Relaxed structures from a DFT study of interstitial H in amorphous In-Ga oxide (In:Ga = 1:1)

They can include metastable forms and reference structures, such as a clean host or a free molecule. Learned potentials proposed many of the starting structures, and made any amorphous part.

A periodic cell (Ga36HIn36O108, charge -1), relaxed in r2SCAN:
181
Lattice="13.2129 0 0 0 13.2129 0 0 0 13.2129" pbc="T T T"
O 12.922 3.26 0.067
O 2.817 7.884 0.118
O 1.969 10.961 0.106
O 5.761 0.204 0.189
In 8.187 8.392 0.193
O 8.845 12.108 0.208
Ga 12.938 5.082 0.283
In 4.658 2.105 0.48
Ga 12.625 13.191 0.477
O 2.758 0.942 0.565
O 6.297 3.642 0.566
O 11.155 1.093 0.817
Ga 2.8 6.235 0.916
O 10.159 7.629 0.872
In 13.116 10.202 1.026
In 9.985 5.558 1.206
O 6.725 7.218 1.175
In 3.101 9.59 1.254
O 1.182 5.615 1.442
Ga 2.381 12.51 1.433
O 3.5 3.511 1.628
Ga 6.721 0.212 1.748
O 8.249 1.362 1.761
O 8.782 9.636 1.844
O 0.505 12.216 1.758
In 11.883 2.781 1.934
O 11.798 4.878 1.931
O 4.44 6.027 1.859
Ga 8.88 11.459 1.908
O 0.19 1.405 2.079
O 3.758 11.475 2.117
O 8.363 5.059 2.346
In 2 2.348 2.381
In 7.332 3.252 2.385
O 1.286 9.274 2.383
O 5.601 1.48 2.538
Ga 10.223 8.689 2.522
Ga 5.532 7.44 2.56
O 4.503 8.898 2.622
O 11.705 9.744 2.732
O 7.252 12.01 2.78
O 10.122 12.366 2.929
Ga 4.136 4.392 3.167
O 2.518 0.421 3.255
Ga 0.979 5.328 3.263
O 9.937 7.2 3.522
O 0.589 3.563 3.562
In 0.433 0.183 3.738
In 9.326 0.929 3.701
O 10.832 2.366 3.692
O 5.901 4.223 3.652
In 4.691 10.655 3.76
O 2.775 5.469 3.859
O 0.005 6.624 4.025
In 8.161 6.162 4.074
In 4.397 0.942 4.178
O 3.415 2.821 4.239
O 6.332 7.122 4.187
In 0.523 8.719 4.21
O 8.305 2.801 4.281
In 11.199 11.146 4.341
O 9.323 10.219 4.618
O 0.117 11.622 4.613
O 6.358 9.842 4.694
In 11.367 6.389 4.905
In 7.522 11.545 5.003
O 5.221 12.433 5.036
Ga 10.226 3.359 5.184
O 9.581 5.154 5.208
O 2.349 7.68 5.176
O 11.896 8.571 5.298
O 8.429 0.115 5.423
O 0.11 1.392 5.446
Ga 0.244 3.245 5.486
In 6.697 3.45 5.451
O 3.609 10.405 5.504
O 11.912 4.307 5.634
H 11.053 12.373 5.635
Ga 2.693 5.936 5.742
Ga 6.479 8.316 5.662
O 5.126 2.087 6.022
O 8.302 7.881 6.044
Ga 3.51 3.205 6.093
O 1.79 4.161 6.064
O 0.962 9.781 6.149
O 4.363 4.928 6.246
O 7.169 5.33 6.327
Ga 2.658 9.081 6.275
Ga 9.167 9.522 6.294
Ga 0.821 11.597 6.35
O 10.306 1.942 6.477
Ga 4.207 11.835 6.618
O 2.406 12.59 6.661
O 7.842 10.615 6.918
O 7.492 2.32 7.028
O 11.118 6.715 7.093
O 5.448 7.704 7.1
Ga 11.943 8.442 7.132
Ga 8.87 0.784 7.172
In 12.107 1.022 7.228
In 8.991 6.265 7.246
Ga 5.645 5.848 7.267
O 10.571 9.685 7.5
Ga 5.94 1.272 7.64
O 13.087 3.009 7.623
O 2.395 6.131 7.579
O 13.004 12.359 7.66
O 4.517 0.119 7.835
O 2.972 2.497 7.772
O 9.676 4.454 7.94
O 5.018 10.708 7.854
Ga 2.752 0.647 8.05
In 11.725 4.609 7.957
O 2.934 8.706 8.024
O 10.23 12.911 8.112
O 7.269 13.17 8.096
In 1.683 4.14 8.359
O 0.012 8.528 8.378
Ga 1.516 7.431 8.501
Ga 4.664 9.052 8.601
In 7.997 3.509 8.673
Ga 10.355 11.15 8.683
O 0.197 5.617 8.811
In 6.909 11.131 8.758
O 6.21 5.053 8.888
O 8.964 1.715 9.102
O 8.263 6.994 9.089
O 6.106 2.223 9.342
O 12.169 1.078 9.541
O 1.856 0.336 9.571
O 6.295 9.156 9.591
O 8.845 10.598 9.607
In 0.063 12.45 9.823
Ga 10.399 0.98 9.943
O 3.138 4.801 9.924
In 4.911 3.732 10.138
O 11.6 11.012 10.084
In 7.471 0.665 10.273
O 11.712 4.367 10.326
Ga 7.487 5.903 10.414
O 1.422 7.52 10.351
In 8.411 8.684 10.375
O 3.86 9.167 10.433
O 1.102 10.731 10.353
In 13.013 9.144 10.503
O 8.575 4.311 10.567
Ga 12.848 5.93 10.57
O 11.76 7.428 10.604
O 6.439 12.165 10.652
O 1.395 2.861 10.763
O 9.519 13.031 11.062
In 3.187 7.257 11.328
In 12.68 2.396 11.359
Ga 5.582 9.138 11.444
In 2.841 10.799 11.396
O 3.717 12.68 11.422
O 10.561 2.253 11.46
Ga 10.257 4.164 11.461
O 6.284 4.733 11.475
In 2.371 1.048 11.551
Ga 2.339 4.242 11.555
O 5.253 7.294 11.693
O 3.873 2.698 11.773
O 8.18 6.919 11.788
O 0.813 5.391 11.918
O 9.919 9.117 11.894
In 10.18 11.191 11.904
O 0.274 0.462 12.037
O 7.686 1.797 12.017
O 7.274 9.572 12.019
Ga 5.35 12.148 12.13
Ga 7.581 3.588 12.307
Ga 11.193 7.772 12.408
O 3.449 5.383 12.586
O 11.351 5.791 12.636
O 4.731 10.433 12.577
O 12.717 8.817 12.685
In 9.376 0.95 13.014
O 9.237 4.051 13.073
In 5.643 5.82 13.186
O 11.818 11.57 13.175

A periodic cell (Ga36HIn36O108, charge -1), relaxed in HSE06:
181
Lattice="13.2129 0 0 0 13.2129 0 0 0 13.2129" pbc="T T T"
O 12.859 3.282 0.054
O 1.996 10.955 0.148
O 5.774 0.225 0.186
O 2.798 7.88 0.193
In 8.184 8.402 0.177
O 8.869 12.103 0.221
Ga 12.973 5.093 0.307
In 4.663 2.11 0.476
Ga 12.625 13.208 0.479
O 2.769 0.943 0.579
O 6.311 3.623 0.576
O 11.139 1.101 0.803
Ga 2.832 6.196 0.909
O 10.109 7.645 0.88
In 10.03 5.562 1.105
In 13.085 10.241 1.07
O 6.738 7.228 1.168
In 3.039 9.571 1.346
Ga 2.386 12.508 1.442
O 1.219 5.586 1.451
O 3.51 3.514 1.629
Ga 6.719 0.222 1.751
O 8.25 1.364 1.755
O 4.474 6.016 1.834
O 8.759 9.649 1.83
O 0.508 12.244 1.756
In 11.854 2.779 1.915
O 11.774 4.852 1.934
Ga 8.89 11.464 1.919
O 0.183 1.436 2.068
O 3.718 11.449 2.179
In 2.01 2.347 2.346
O 8.43 5.027 2.281
In 7.348 3.255 2.378
O 1.231 9.296 2.432
O 5.593 1.474 2.541
Ga 10.177 8.701 2.541
Ga 5.546 7.438 2.552
O 4.499 8.881 2.651
O 11.661 9.755 2.732
O 7.268 12.029 2.781
O 10.12 12.357 2.976
Ga 4.156 4.38 3.171
O 2.513 0.455 3.257
Ga 1.033 5.327 3.271
O 0.636 3.568 3.546
O 9.959 7.208 3.545
O 5.925 4.222 3.647
In 0.434 0.242 3.73
In 9.312 0.93 3.685
O 10.83 2.342 3.687
In 4.69 10.641 3.792
O 2.821 5.493 3.862
In 8.216 6.141 3.989
O 0.017 6.59 4.023
In 4.394 0.95 4.175
O 3.441 2.834 4.241
O 6.403 7.104 4.15
In 0.533 8.666 4.247
O 8.303 2.789 4.262
In 11.176 11.102 4.357
O 9.286 10.13 4.573
O 0.053 11.732 4.624
O 6.351 9.833 4.714
In 11.376 6.366 4.898
In 7.562 11.509 4.977
O 5.194 12.442 5.026
Ga 10.249 3.339 5.181
O 9.571 5.134 5.191
O 2.327 7.689 5.206
O 11.926 8.51 5.319
O 8.466 0.077 5.405
O 0.115 1.439 5.45
Ga 0.259 3.279 5.44
In 6.713 3.437 5.436
O 3.625 10.393 5.532
O 11.912 4.3 5.615
Ga 6.499 8.282 5.643
Ga 2.696 5.946 5.756
H 10.978 11.96 5.873
O 5.137 2.111 6.022
O 1.788 4.183 6.039
Ga 3.514 3.219 6.089
O 8.305 7.862 6.063
O 0.966 9.833 6.109
O 4.339 4.949 6.28
Ga 2.639 9.1 6.296
Ga 9.167 9.503 6.283
Ga 0.804 11.642 6.323
O 7.167 5.251 6.407
O 10.335 1.905 6.472
Ga 4.207 11.846 6.617
O 2.405 12.591 6.662
O 7.874 10.633 6.902
O 7.514 2.277 6.987
O 11.125 6.677 7.092
O 5.459 7.687 7.067
Ga 8.882 0.748 7.157
In 8.988 6.245 7.233
Ga 11.933 8.405 7.152
In 12.166 1.108 7.256
Ga 5.645 5.849 7.288
O 10.552 9.622 7.514
Ga 5.947 1.263 7.619
O 2.313 6.13 7.577
O 13.017 12.428 7.64
O 2.918 2.491 7.721
O 13.079 3.067 7.653
O 4.511 0.138 7.815
O 9.694 4.445 7.935
O 5.024 10.736 7.865
Ga 2.748 0.655 8.039
In 11.731 4.655 7.973
O 2.946 8.682 8.026
O 7.271 13.165 8.083
O 10.208 12.877 8.155
In 1.667 4.162 8.334
O 0.024 8.537 8.369
Ga 1.506 7.429 8.542
In 7.993 3.486 8.594
Ga 4.642 9.102 8.627
In 6.926 11.129 8.742
Ga 10.347 11.1 8.68
O 6.181 5.086 8.929
O 0.174 5.611 8.908
O 8.973 1.706 9.092
O 8.287 6.983 9.074
O 6.115 2.243 9.301
O 12.172 1.063 9.536
O 1.861 0.354 9.568
O 6.278 9.163 9.588
O 8.833 10.548 9.578
In 0.082 12.451 9.783
Ga 10.392 0.862 9.876
O 3.13 4.713 9.871
O 11.61 11.012 10.067
In 7.472 0.692 10.246
In 4.92 3.721 10.153
O 11.645 4.373 10.37
Ga 7.464 5.887 10.366
O 1.451 7.585 10.376
In 8.406 8.662 10.372
O 3.849 9.23 10.449
O 1.11 10.765 10.387
O 8.489 4.257 10.485
In 13.039 9.169 10.502
O 11.776 7.487 10.619
O 6.442 12.205 10.625
Ga 12.758 5.922 10.658
O 1.381 2.842 10.847
O 9.507 12.98 11.054
Ga 10.14 3.979 11.308
O 10.557 2.155 11.415
In 12.664 2.368 11.385
In 3.166 7.357 11.399
Ga 5.59 9.186 11.441
In 2.844 10.838 11.439
O 3.71 12.711 11.434
Ga 2.324 4.275 11.515
O 6.269 4.74 11.499
In 2.371 1.066 11.557
O 5.21 7.362 11.732
O 3.907 2.685 11.773
O 8.108 6.921 11.751
O 0.824 5.395 11.912
O 9.916 9.125 11.9
In 10.202 11.18 11.918
O 7.717 1.804 11.998
O 7.291 9.575 12.003
O 0.278 0.471 12.057
Ga 5.361 12.191 12.106
Ga 7.547 3.585 12.319
Ga 11.236 7.845 12.444
O 3.451 5.41 12.542
O 4.763 10.488 12.557
O 11.514 5.96 12.707
O 12.729 8.915 12.693
In 9.374 0.909 12.991
O 9.25 4.106 12.955
In 5.66 5.874 13.157
O 11.803 11.594 13.201

A periodic cell (Ga36HIn36O108, charge -1), relaxed in r2SCAN:
181
Lattice="13.2129 0 0 0 13.2129 0 0 0 13.2129" pbc="T T T"
O 2.846 7.862 0.024
O 1.958 11.03 0.05
O 11.855 11.654 0.013
O 5.776 0.17 0.217
Ga 13.162 5.194 0.21
In 8.075 8.466 0.206
O 12.872 3.406 0.28
O 8.957 12.128 0.259
Ga 12.644 0.045 0.626
O 2.766 0.932 0.632
In 4.665 2.094 0.551
O 6.302 3.628 0.625
O 9.957 7.623 0.81
O 11.162 1.179 0.85
Ga 2.861 6.283 0.934
In 13.16 10.219 0.913
In 3.162 9.607 1.106
In 9.956 5.553 1.233
O 6.562 7.397 1.196
O 1.234 5.672 1.495
Ga 2.391 12.477 1.469
Ga 6.777 0.28 1.737
O 8.278 1.465 1.714
O 3.483 3.491 1.688
O 4.454 6.001 1.903
O 8.784 9.697 1.876
O 0.529 12.162 1.884
Ga 9.095 11.489 1.951
O 0.154 1.375 2.144
In 11.865 2.823 2.096
O 1.278 9.105 2.074
O 3.774 11.439 2.111
In 1.996 2.295 2.419
In 7.387 3.338 2.428
O 8.233 5.242 2.365
Ga 10.201 8.626 2.395
O 11.382 4.824 2.527
O 11.706 9.633 2.546
O 5.586 1.437 2.583
Ga 5.438 7.505 2.671
O 4.15 8.75 2.73
O 7.593 12.295 2.851
O 10.378 12.274 3.043
Ga 4.142 4.401 3.202
O 2.498 0.38 3.317
Ga 1.084 5.371 3.325
O 0.618 3.605 3.536
O 9.895 7.318 3.608
In 9.256 0.765 3.68
O 5.9 4.208 3.698
In 0.413 0.105 3.8
O 10.819 2.141 3.773
In 4.24 10.516 3.923
O 2.837 5.537 3.954
O 13.208 6.647 3.987
In 0.774 8.668 3.999
In 4.376 0.908 4.232
In 8.057 6.337 4.176
O 6.324 9.873 4.225
O 8.285 2.685 4.288
O 3.403 2.814 4.288
O 6.159 7.199 4.329
In 11.293 10.769 4.314
In 11.307 5.974 4.445
O 2.113 10.271 4.737
O 9.33 10.4 4.854
In 7.365 11.517 4.903
O 12.893 11.881 5.02
Ga 10.123 3.214 5.144
O 9.483 5.03 5.135
O 5.08 12.344 5.1
O 12.313 9.1 5.261
Ga 0.305 3.232 5.447
O 0.208 1.409 5.462
In 6.712 3.438 5.469
O 11.888 4.174 5.549
O 2.095 7.642 5.451
O 8.444 13.19 5.48
Ga 6.194 8.708 5.73
Ga 2.709 5.934 5.873
O 5.148 2.083 6.048
O 8.206 7.819 5.977
O 4.402 9.883 5.971
Ga 3.527 3.205 6.133
O 1.785 4.196 6.091
Ga 2.676 9.215 6.194
O 4.37 4.928 6.33
O 7.186 5.262 6.418
Ga 8.95 9.463 6.359
O 10.313 1.894 6.529
Ga 0.864 11.556 6.456
O 11.148 6.726 6.691
O 2.502 12.515 6.684
O 7.278 10.223 6.771
Ga 4.29 11.781 6.791
Ga 11.89 8.429 6.912
O 7.542 2.272 7.019
H 1.044 10.129 7.052
Ga 8.896 0.704 7.188
In 9.026 6.29 7.183
O 5.404 7.717 7.211
In 12.181 1.113 7.266
Ga 5.681 5.892 7.306
O 10.471 9.606 7.433
O 13.099 3.042 7.627
Ga 5.986 1.266 7.654
In 11.769 4.696 7.685
O 2.422 6.093 7.723
O 13.086 12.513 7.707
O 2.933 2.476 7.778
O 4.554 0.162 7.883
O 9.764 4.534 7.993
O 2.803 8.786 7.979
Ga 2.773 0.62 8.077
O 10.257 12.822 8.065
O 7.279 13.094 8.103
O 13.115 8.468 8.247
O 4.77 10.846 8.316
In 1.674 4.13 8.409
Ga 1.484 7.488 8.419
In 8.07 3.498 8.615
Ga 4.571 9.009 8.6
Ga 10.336 11.078 8.659
O 0.099 5.554 8.794
In 6.797 11.09 8.821
O 6.23 5.074 8.944
O 8.996 1.669 9.101
O 8.323 6.977 9.069
O 6.168 2.224 9.339
O 8.753 10.502 9.395
O 1.89 0.326 9.617
O 12.187 1.084 9.613
O 6.239 9.088 9.605
In 0.068 12.462 9.813
Ga 10.42 0.909 9.947
O 3.163 4.737 9.972
O 11.57 10.963 10.054
In 4.971 3.714 10.163
In 7.486 0.648 10.286
O 1.321 7.492 10.277
O 1.054 10.711 10.31
Ga 7.46 5.894 10.378
In 8.362 8.667 10.368
O 3.771 9.069 10.43
In 12.931 9.12 10.392
O 8.539 4.275 10.518
Ga 12.88 5.939 10.559
O 11.697 7.358 10.634
O 11.789 4.354 10.687
O 6.465 12.156 10.716
O 1.385 2.824 10.926
O 9.515 12.955 11.039
In 3.11 7.145 11.265
In 2.818 10.79 11.308
Ga 10.159 4.018 11.385
Ga 5.518 9.058 11.419
O 10.532 2.168 11.48
O 6.292 4.715 11.531
O 3.726 12.654 11.452
In 2.373 1.009 11.617
In 12.66 2.425 11.554
Ga 2.448 4.153 11.621
O 5.201 7.223 11.637
O 3.918 2.66 11.811
O 8.069 6.936 11.778
O 0.949 5.42 11.864
O 9.881 9.149 11.869
O 7.709 1.797 12.022
O 7.2 9.6 11.992
In 10.268 11.191 11.956
O 0.285 0.528 12.186
Ga 5.344 12.102 12.167
Ga 7.543 3.573 12.363
Ga 11.181 7.809 12.431
O 3.486 5.338 12.647
O 12.65 8.936 12.552
O 4.674 10.373 12.565
In 9.401 0.96 13.027
O 9.238 4.12 13.032
O 11.594 6.028 13.05
In 5.659 5.871 13.211

A periodic cell (Ga36HIn36O108, charge -1), relaxed in HSE06:
181
Lattice="13.2129 0 0 0 13.2129 0 0 0 13.2129" pbc="T T T"
O 11.844 11.658 0.03
O 2.808 7.866 0.09
O 1.965 11.02 0.07
O 5.775 0.194 0.226
Ga 13.184 5.215 0.221
In 8.066 8.488 0.186
O 8.983 12.121 0.241
O 12.84 3.445 0.328
Ga 12.632 0.049 0.634
In 4.648 2.091 0.563
O 2.76 0.933 0.652
O 6.306 3.537 0.7
O 11.158 1.204 0.829
O 9.922 7.616 0.778
Ga 2.892 6.245 0.925
In 13.155 10.237 0.918
In 9.974 5.538 1.17
O 6.601 7.41 1.222
In 3.127 9.603 1.157
O 1.268 5.66 1.5
Ga 2.384 12.483 1.478
O 8.28 1.452 1.738
O 3.48 3.489 1.705
Ga 6.765 0.292 1.754
O 4.495 5.994 1.871
O 8.787 9.697 1.853
Ga 9.086 11.49 1.931
O 0.526 12.184 1.876
In 11.855 2.827 2.114
O 1.252 9.148 2.116
O 3.739 11.427 2.14
O 0.142 1.389 2.162
O 8.265 5.227 2.325
Ga 10.211 8.631 2.34
In 1.99 2.296 2.42
In 7.402 3.338 2.473
O 11.321 4.808 2.536
O 11.691 9.651 2.518
O 5.566 1.412 2.613
Ga 5.448 7.501 2.676
O 4.167 8.751 2.742
O 7.576 12.268 2.825
O 10.35 12.261 3.048
Ga 4.167 4.375 3.214
O 2.487 0.401 3.331
Ga 1.126 5.377 3.333
O 0.64 3.62 3.534
O 9.95 7.337 3.576
In 9.256 0.757 3.675
O 5.922 4.212 3.744
In 0.414 0.115 3.797
O 10.787 2.146 3.761
O 2.881 5.54 3.946
In 4.261 10.52 3.929
O 0.008 6.636 3.979
In 0.785 8.661 4.024
In 8.128 6.408 4.066
In 4.368 0.908 4.245
O 6.331 9.86 4.213
O 8.282 2.687 4.312
O 3.424 2.816 4.295
O 6.217 7.181 4.314
In 11.299 10.758 4.292
In 11.311 5.962 4.418
O 2.12 10.267 4.778
O 9.357 10.336 4.844
In 7.428 11.455 4.864
O 12.908 11.862 4.971
Ga 10.107 3.214 5.141
O 9.414 5.053 5.149
O 5.048 12.34 5.094
O 12.329 9.105 5.254
O 0.181 1.423 5.431
Ga 0.309 3.241 5.433
O 2.123 7.635 5.434
O 8.466 13.132 5.448
In 6.726 3.443 5.508
O 11.865 4.173 5.503
Ga 6.178 8.716 5.739
Ga 2.733 5.935 5.871
O 4.431 9.851 5.948
O 8.242 7.735 5.963
O 5.159 2.103 6.059
Ga 3.542 3.214 6.131
O 1.793 4.219 6.06
Ga 2.716 9.191 6.188
Ga 8.962 9.393 6.342
O 4.382 4.945 6.363
Ga 0.873 11.531 6.415
O 10.314 1.871 6.511
O 11.184 6.718 6.655
O 7.301 10.165 6.739
O 2.506 12.491 6.699
Ga 4.297 11.802 6.782
O 7.19 4.982 6.879
Ga 11.911 8.423 6.901
O 7.574 2.167 6.974
H 1.005 10.126 7.076
Ga 8.896 0.653 7.158
In 12.189 1.139 7.244
In 9.048 6.255 7.193
O 5.424 7.71 7.207
Ga 5.633 5.889 7.449
O 10.473 9.569 7.419
O 13.111 3.069 7.56
In 11.825 4.745 7.619
O 13.09 12.534 7.639
Ga 5.99 1.27 7.654
O 2.874 2.45 7.708
O 2.392 6.101 7.71
O 4.551 0.178 7.878
O 9.861 4.526 7.976
O 2.831 8.786 7.972
O 10.231 12.776 8.05
Ga 2.765 0.617 8.07
O 7.273 13.078 8.11
O 13.124 8.444 8.248
O 4.815 10.848 8.269
In 1.68 4.136 8.364
Ga 1.51 7.505 8.438
In 8.151 3.473 8.487
Ga 4.587 9.029 8.606
Ga 10.326 11.039 8.645
O 0.096 5.516 8.835
In 6.812 11.099 8.826
O 9.011 1.651 9.091
O 8.349 6.972 9.057
O 5.934 5.365 9.2
O 6.192 2.315 9.283
O 8.742 10.462 9.364
O 1.88 0.341 9.613
O 12.182 1.05 9.562
O 6.232 9.109 9.614
In 0.078 12.449 9.722
Ga 10.429 0.859 9.916
O 3.107 4.598 9.918
O 11.578 10.943 10.02
In 4.976 3.736 10.227
In 7.491 0.688 10.258
Ga 7.413 5.897 10.348
O 1.361 7.537 10.283
O 1.047 10.735 10.333
O 8.481 4.282 10.383
In 8.352 8.652 10.357
O 3.772 9.137 10.435
In 12.953 9.121 10.389
Ga 12.825 5.893 10.578
O 11.723 7.364 10.649
O 6.449 12.218 10.697
O 11.746 4.344 10.77
O 9.529 12.926 11.025
O 1.337 2.802 11.059
Ga 10.064 3.958 11.277
In 3.095 7.25 11.326
In 2.809 10.827 11.334
O 10.519 2.138 11.445
Ga 5.523 9.125 11.427
O 3.699 12.687 11.466
In 2.337 1.022 11.635
Ga 2.419 4.169 11.596
O 6.311 4.693 11.633
In 12.614 2.433 11.651
O 7.984 6.958 11.747
O 5.151 7.322 11.721
O 3.924 2.662 11.829
O 9.885 9.15 11.847
O 0.927 5.43 11.855
In 10.297 11.181 11.944
O 7.741 1.792 12.01
O 7.218 9.627 11.98
O 0.264 0.551 12.226
Ga 5.336 12.155 12.154
Ga 11.197 7.835 12.428
Ga 7.506 3.533 12.455
O 12.644 8.983 12.543
O 3.476 5.372 12.586
O 4.686 10.431 12.558
O 9.215 4.153 12.95
In 9.407 0.929 13.012
O 11.646 6.102 13.114
In 5.691 5.951 13.193

A periodic cell (Ga36HIn36O108, charge -1), relaxed in r2SCAN:
181
Lattice="13.2129 0 0 0 13.2129 0 0 0 13.2129" pbc="T T T"
In 5.838 5.867 0.024
O 1.995 10.936 0.128
O 5.82 0.216 0.207
Ga 13.102 5.203 0.206
O 2.733 7.86 0.198
In 8.201 8.411 0.193
O 8.863 12.076 0.171
O 11.315 0.997 0.434
Ga 12.554 12.833 0.403
In 4.703 2.085 0.502
O 2.798 0.881 0.629
O 6.364 3.597 0.644
O 12.359 3.601 0.623
O 10.093 7.557 0.841
Ga 2.869 6.188 0.933
In 0.024 10.052 1.016
In 10.153 5.42 1.09
In 3.193 9.59 1.246
O 6.864 7.217 1.355
O 1.193 5.637 1.476
Ga 2.388 12.486 1.505
O 3.482 3.499 1.594
O 8.301 1.37 1.67
Ga 6.803 0.219 1.773
O 4.527 5.997 1.811
O 8.85 9.668 1.819
O 0.487 12.184 1.757
Ga 8.983 11.49 1.91
O 8.419 4.994 2.144
O 0.119 1.483 2.174
O 3.788 11.465 2.157
In 1.982 2.326 2.391
Ga 10.285 8.661 2.368
O 1.411 9.259 2.426
In 7.475 3.166 2.457
O 5.662 1.465 2.578
In 11.785 2.895 2.625
Ga 5.525 7.419 2.625
O 4.542 8.889 2.638
O 11.827 9.582 2.595
O 11.412 5.037 2.688
O 7.311 11.973 2.737
O 10.321 12.278 2.882
Ga 4.194 4.34 3.118
O 2.505 0.389 3.285
Ga 1.031 5.371 3.332
O 0.543 3.623 3.612
O 5.97 4.203 3.62
O 9.896 7.444 3.635
In 0.403 0.15 3.746
In 8.178 6.296 3.699
O 2.853 5.467 3.782
In 4.765 10.655 3.771
In 9.959 0.908 4.029
In 4.418 0.911 4.172
O 3.425 2.807 4.171
O 0.107 6.642 4.23
O 6.315 7.029 4.25
In 0.671 8.719 4.26
In 11.373 10.885 4.257
O 8.486 2.938 4.399
In 11.303 6.159 4.568
O 6.476 9.803 4.577
O 0.215 11.548 4.591
O 9.409 10.389 4.777
In 7.566 11.569 4.946
O 2.571 7.667 5.134
O 5.264 12.433 5.064
O 9.297 5.371 5.192
O 8.438 0.141 5.333
O 11.993 8.946 5.251
O 0.126 1.428 5.438
O 11.201 12.728 5.398
In 6.691 3.522 5.459
O 11.705 4.204 5.479
Ga 0.178 3.282 5.56
O 3.846 10.329 5.591
Ga 9.886 3.568 5.661
Ga 2.797 5.936 5.704
Ga 6.461 8.336 5.653
O 5.129 2.11 5.975
Ga 3.504 3.197 6.015
O 1.802 4.245 5.96
H 10.519 12.46 6.047
O 8.231 7.945 6.094
O 1.19 9.724 6.116
O 4.422 4.91 6.193
O 10.28 1.84 6.346
Ga 2.86 9.008 6.307
Ga 0.917 11.505 6.341
Ga 9.098 9.559 6.359
Ga 4.272 11.83 6.676
O 2.465 12.544 6.674
O 7.512 2.207 6.912
O 11.159 6.717 6.871
O 7.723 10.627 6.934
O 7.093 5.013 6.952
Ga 11.937 8.452 7.023
Ga 8.822 0.703 7.125
In 12.059 0.811 7.076
O 5.4 7.734 7.065
In 8.975 6.31 7.155
Ga 5.487 5.894 7.43
O 13.086 3.209 7.522
O 9.734 4.302 7.519
Ga 5.932 1.298 7.6
O 2.875 2.465 7.607
O 2.549 6.142 7.584
O 10.497 9.557 7.579
O 13.073 12.213 7.636
O 10.138 12.672 7.799
O 4.526 0.16 7.853
In 11.754 4.802 7.893
Ga 2.745 0.655 8.035
O 4.974 10.76 8.03
O 2.962 8.692 8.087
O 7.247 13.181 8.13
In 1.686 4.199 8.2
O 0.02 8.52 8.286
In 8.014 3.49 8.463
Ga 1.527 7.41 8.474
Ga 4.674 9.055 8.678
Ga 10.356 11.088 8.683
O 0.275 5.739 8.751
In 6.913 11.138 8.819
O 9.063 1.707 9.003
O 8.309 6.961 9.037
O 12.131 0.974 9.231
O 6.154 2.377 9.22
O 5.693 5.514 9.228
O 1.842 0.521 9.59
O 6.308 9.115 9.645
O 8.862 10.603 9.694
In 0.086 12.507 9.794
O 2.906 4.365 9.915
Ga 10.518 1.158 9.964
O 11.435 4.851 10.046
O 11.611 11.01 10.068
In 7.551 0.709 10.206
In 4.884 3.73 10.206
O 8.457 4.361 10.259
Ga 7.31 5.92 10.308
O 1.425 7.529 10.342
O 1.148 10.781 10.305
In 8.414 8.63 10.364
In 13.03 9.217 10.415
Ga 12.847 6.069 10.487
O 3.878 9.158 10.505
O 11.758 7.556 10.575
O 6.514 12.224 10.692
O 9.634 13.129 11.024
Ga 10.128 4.218 11.109
O 10.747 2.458 11.296
In 3.146 7.308 11.419
In 2.852 10.8 11.409
O 3.759 12.655 11.394
Ga 5.606 9.145 11.517
In 2.385 0.963 11.646
Ga 2.304 4.144 11.647
O 6.294 4.684 11.551
O 7.956 6.921 11.733
O 3.975 2.596 11.771
O 0.753 5.307 11.788
In 10.11 11.168 11.815
O 7.801 1.841 11.933
O 1.273 2.698 11.939
O 5.182 7.371 11.936
O 9.902 9.074 11.906
O 0.233 0.2 12.004
O 7.301 9.611 12.039
Ga 5.394 12.17 12.149
In 12.539 2.177 12.334
Ga 7.564 3.576 12.372
Ga 11.267 7.851 12.418
O 3.393 5.378 12.532
O 12.861 8.767 12.636
O 4.755 10.46 12.626
O 9.261 4.245 12.77
O 11.572 5.99 12.784
In 9.345 0.88 13.038
O 11.731 11.272 13.195
